Relaxed structures from a DFT study of CH3F adsorbed on Si(111), with one H on each top Si atom

They can include metastable forms and reference structures, such as a clean host or a free molecule. Learned potentials proposed many of the starting structures, and made any amorphous part.

A slab (CFH21Si54), relaxed in r2SCAN+rVV10 with the first 27 atoms held:
77
Lattice="11.531 0 0 -5.7655 9.9862 0 0 0 27" pbc="T T F"
H 1.922 1.11 5
H 5.766 1.11 5
H 9.609 1.11 5
H 0 4.438 5
H 3.844 4.438 5
H 7.687 4.438 5
H -1.922 7.767 5
H 1.922 7.767 5
H 5.766 7.767 5
Si 1.922 1.11 6.496
Si 5.766 1.11 6.496
Si 9.609 1.11 6.496
Si 0 4.438 6.496
Si 3.844 4.438 6.496
Si 7.687 4.438 6.496
Si -1.922 7.767 6.496
Si 1.922 7.767 6.496
Si 5.766 7.767 6.496
Si 0 0 7.28
Si 3.844 0 7.28
Si 7.687 0 7.28
Si -1.922 3.329 7.28
Si 1.922 3.329 7.28
Si 5.766 3.329 7.28
Si -3.844 6.657 7.28
Si 0 6.657 7.28
Si 3.844 6.657 7.28
Si 0 0.001 9.629
Si 3.845 0.002 9.63
Si 7.688 0 9.629
Si -1.92 3.328 9.63
Si 1.922 3.329 9.632
Si 5.764 3.327 9.63
Si -3.842 6.656 9.624
Si 0.002 6.657 9.63
Si 3.842 6.657 9.629
Si 0.001 2.219 10.423
Si 3.843 2.22 10.425
Si 7.688 2.219 10.416
Si -1.921 5.547 10.412
Si 1.922 5.547 10.423
Si 5.768 5.548 10.407
Si -3.843 8.874 10.406
Si 0.001 8.876 10.416
Si 3.845 8.876 10.415
Si 0.001 2.221 12.777
Si 3.841 2.22 12.782
Si 7.69 2.219 12.767
Si -1.918 5.545 12.761
Si 1.921 5.546 12.777
Si 5.769 5.548 12.753
Si -3.842 8.873 12.752
Si 0.001 8.874 12.767
Si 3.845 8.876 12.767
Si 1.919 1.097 13.529
Si 5.769 1.108 13.528
Si 9.611 1.108 13.531
Si -0.002 4.439 13.542
Si 3.853 4.446 13.529
Si 7.689 4.44 13.523
Si -1.923 7.765 13.522
Si 1.924 7.767 13.531
Si 5.77 7.765 13.52
H 1.908 1.043 15.021
H 5.776 1.103 15.026
H 9.606 1.105 15.027
H 7.684 4.444 15.019
H -0.028 4.455 15.034
H 3.892 4.479 15.021
H -1.929 7.767 15.018
H 1.924 7.773 15.027
H 5.776 7.762 15.016
H 3.671 2.252 16.426
F 1.935 3.295 16.452
C 2.99 2.709 17.145
H 3.506 3.484 17.712
H 2.585 1.95 17.815

A slab (CFH21Si54), relaxed in r2SCAN+rVV10 with the first 27 atoms held:
77
Lattice="11.531 0 0 -5.7655 9.9862 0 0 0 27" pbc="T T F"
H 1.922 1.11 5
H 5.766 1.11 5
H 9.609 1.11 5
H 0 4.438 5
H 3.844 4.438 5
H 7.687 4.438 5
H -1.922 7.767 5
H 1.922 7.767 5
H 5.766 7.767 5
Si 1.922 1.11 6.496
Si 5.766 1.11 6.496
Si 9.609 1.11 6.496
Si 0 4.438 6.496
Si 3.844 4.438 6.496
Si 7.687 4.438 6.496
Si -1.922 7.767 6.496
Si 1.922 7.767 6.496
Si 5.766 7.767 6.496
Si 0 0 7.28
Si 3.844 0 7.28
Si 7.687 0 7.28
Si -1.922 3.329 7.28
Si 1.922 3.329 7.28
Si 5.766 3.329 7.28
Si -3.844 6.657 7.28
Si 0 6.657 7.28
Si 3.844 6.657 7.28
Si 3.845 0 9.632
Si 1.924 3.328 9.629
Si 5.765 3.328 9.63
Si 9.608 3.327 9.624
Si -3.844 6.659 9.63
Si 0.001 6.658 9.629
Si 3.844 6.657 9.629
Si -5.763 9.984 9.63
Si 1.921 9.985 9.63
Si -0.001 2.219 10.407
Si 3.845 2.218 10.422
Si 7.688 2.218 10.413
Si -1.921 5.545 10.406
Si 1.923 5.547 10.416
Si 5.766 5.547 10.416
Si -3.841 8.877 10.425
Si 0 8.876 10.422
Si 3.845 8.876 10.415
Si -0.001 2.219 12.753
Si 3.848 2.217 12.776
Si 7.686 2.216 12.762
Si -1.921 5.544 12.753
Si 1.924 5.547 12.767
Si 5.767 5.545 12.767
Si -3.838 8.878 12.782
Si 0.002 8.878 12.776
Si 3.844 8.876 12.767
Si 1.917 1.118 13.53
Si 5.771 1.11 13.542
Si 9.612 1.111 13.523
Si 0 4.436 13.52
Si 3.845 4.438 13.532
Si 7.692 4.436 13.523
Si -1.915 7.754 13.529
Si 1.924 7.765 13.531
Si 5.766 7.765 13.528
H 5.794 1.123 15.034
H 9.618 1.114 15.019
H 1.879 1.154 15.021
H -0.006 4.433 15.017
H 3.846 4.443 15.027
H 7.698 4.439 15.019
H -1.905 7.703 15.021
H 1.93 7.762 15.027
H 5.759 7.761 15.025
H -3.765 9.073 16.445
F -1.951 9.973 16.472
C -2.972 9.318 17.153
H -2.566 8.407 17.594
H -3.351 9.982 17.93

A slab (CFH21Si54), relaxed in r2SCAN+rVV10 with the first 27 atoms held:
77
Lattice="11.531 0 0 -5.7655 9.9862 0 0 0 27" pbc="T T F"
H 1.922 1.11 5
H 5.766 1.11 5
H 9.609 1.11 5
H 0 4.438 5
H 3.844 4.438 5
H 7.687 4.438 5
H -1.922 7.767 5
H 1.922 7.767 5
H 5.766 7.767 5
Si 1.922 1.11 6.496
Si 5.766 1.11 6.496
Si 9.609 1.11 6.496
Si 0 4.438 6.496
Si 3.844 4.438 6.496
Si 7.687 4.438 6.496
Si -1.922 7.767 6.496
Si 1.922 7.767 6.496
Si 5.766 7.767 6.496
Si 0 0 7.28
Si 3.844 0 7.28
Si 7.687 0 7.28
Si -1.922 3.329 7.28
Si 1.922 3.329 7.28
Si 5.766 3.329 7.28
Si -3.844 6.657 7.28
Si 0 6.657 7.28
Si 3.844 6.657 7.28
Si 7.688 0.002 9.627
Si -1.921 3.328 9.628
Si 1.923 3.329 9.629
Si 5.766 3.328 9.628
Si -3.843 6.661 9.631
Si 0.001 6.658 9.628
Si 3.844 6.658 9.628
Si -5.761 9.985 9.631
Si -1.925 9.985 9.631
Si 0.001 2.219 10.415
Si 3.845 2.219 10.415
Si 7.689 2.22 10.416
Si -1.921 5.547 10.412
Si 1.923 5.547 10.415
Si 5.767 5.547 10.412
Si -3.843 8.876 10.435
Si 0.002 8.878 10.411
Si 3.844 8.878 10.411
Si 0.004 2.218 12.765
Si 3.843 2.218 12.765
Si 7.689 2.219 12.767
Si -1.918 5.549 12.762
Si 1.924 5.548 12.767
Si 5.765 5.549 12.762
Si -3.842 8.878 12.796
Si 0.004 8.878 12.76
Si 3.843 8.878 12.76
Si 1.924 1.116 13.544
Si 5.766 1.109 13.527
Si 9.613 1.109 13.527
Si 0.001 4.437 13.526
Si 3.846 4.437 13.526
Si 7.689 4.441 13.522
Si -1.909 7.764 13.53
Si 1.924 7.768 13.524
Si 5.758 7.765 13.53
H 1.924 1.149 15.036
H 5.767 1.106 15.023
H 9.613 1.106 15.023
H -0.002 4.439 15.022
H 3.85 4.439 15.023
H 7.69 4.442 15.02
H -1.864 7.748 15.023
H 5.713 7.748 15.023
H 1.924 7.772 15.021
H -3.855 6.862 16.472
F -3.839 8.886 16.533
C -3.828 7.669 17.206
H -2.915 7.608 17.799
H 6.825 7.621 17.85

A slab (CFH21Si54), relaxed in r2SCAN+rVV10 with the first 27 atoms held:
77
Lattice="11.531 0 0 -5.7655 9.9862 0 0 0 27" pbc="T T F"
H 1.922 1.11 5
H 5.766 1.11 5
H 9.609 1.11 5
H 0 4.438 5
H 3.844 4.438 5
H 7.687 4.438 5
H -1.922 7.767 5
H 1.922 7.767 5
H 5.766 7.767 5
Si 1.922 1.11 6.496
Si 5.766 1.11 6.496
Si 9.609 1.11 6.496
Si 0 4.438 6.496
Si 3.844 4.438 6.496
Si 7.687 4.438 6.496
Si -1.922 7.767 6.496
Si 1.922 7.767 6.496
Si 5.766 7.767 6.496
Si 0 0 7.28
Si 3.844 0 7.28
Si 7.687 0 7.28
Si -1.922 3.329 7.28
Si 1.922 3.329 7.28
Si 5.766 3.329 7.28
Si -3.844 6.657 7.28
Si 0 6.657 7.28
Si 3.844 6.657 7.28
Si 0 0.003 9.631
Si 7.688 0 9.629
Si -1.918 3.326 9.631
Si 1.92 3.327 9.631
Si 5.767 3.328 9.628
Si 0 6.657 9.628
Si 3.845 6.658 9.628
Si 7.686 6.656 9.627
Si -1.921 9.985 9.628
Si 0.002 2.219 10.435
Si 3.845 2.219 10.412
Si 7.689 2.219 10.416
Si -1.922 5.547 10.411
Si 1.923 5.547 10.412
Si 5.766 5.546 10.416
Si -3.843 8.874 10.41
Si 0.002 8.876 10.415
Si 3.845 8.876 10.415
Si 0.002 2.217 12.797
Si 3.846 2.216 12.762
Si 7.692 2.216 12.766
Si -1.922 5.547 12.76
Si 1.922 5.548 12.761
Si 5.768 5.547 12.768
Si -3.842 8.872 12.759
Si 0.002 8.876 12.767
Si 3.846 8.878 12.766
Si 1.932 1.099 13.529
Si 5.768 1.109 13.526
Si 9.606 1.105 13.544
Si 0 4.447 13.531
Si 3.844 4.436 13.522
Si 7.691 4.436 13.527
Si -1.921 7.764 13.524
Si 1.925 7.766 13.526
Si 5.767 7.766 13.527
H 1.97 1.066 15.021
H 5.765 1.111 15.022
H 9.581 1.09 15.037
H 3.84 4.434 15.019
H 7.693 4.438 15.023
H -0.008 4.494 15.023
H -1.924 7.763 15.02
H 1.925 7.762 15.022
H 5.771 7.768 15.023
F 0.048 2.212 16.532
H 1.859 3.118 16.488
C 1.071 2.873 17.203
H 0.666 3.784 17.643
H 1.459 2.212 17.979
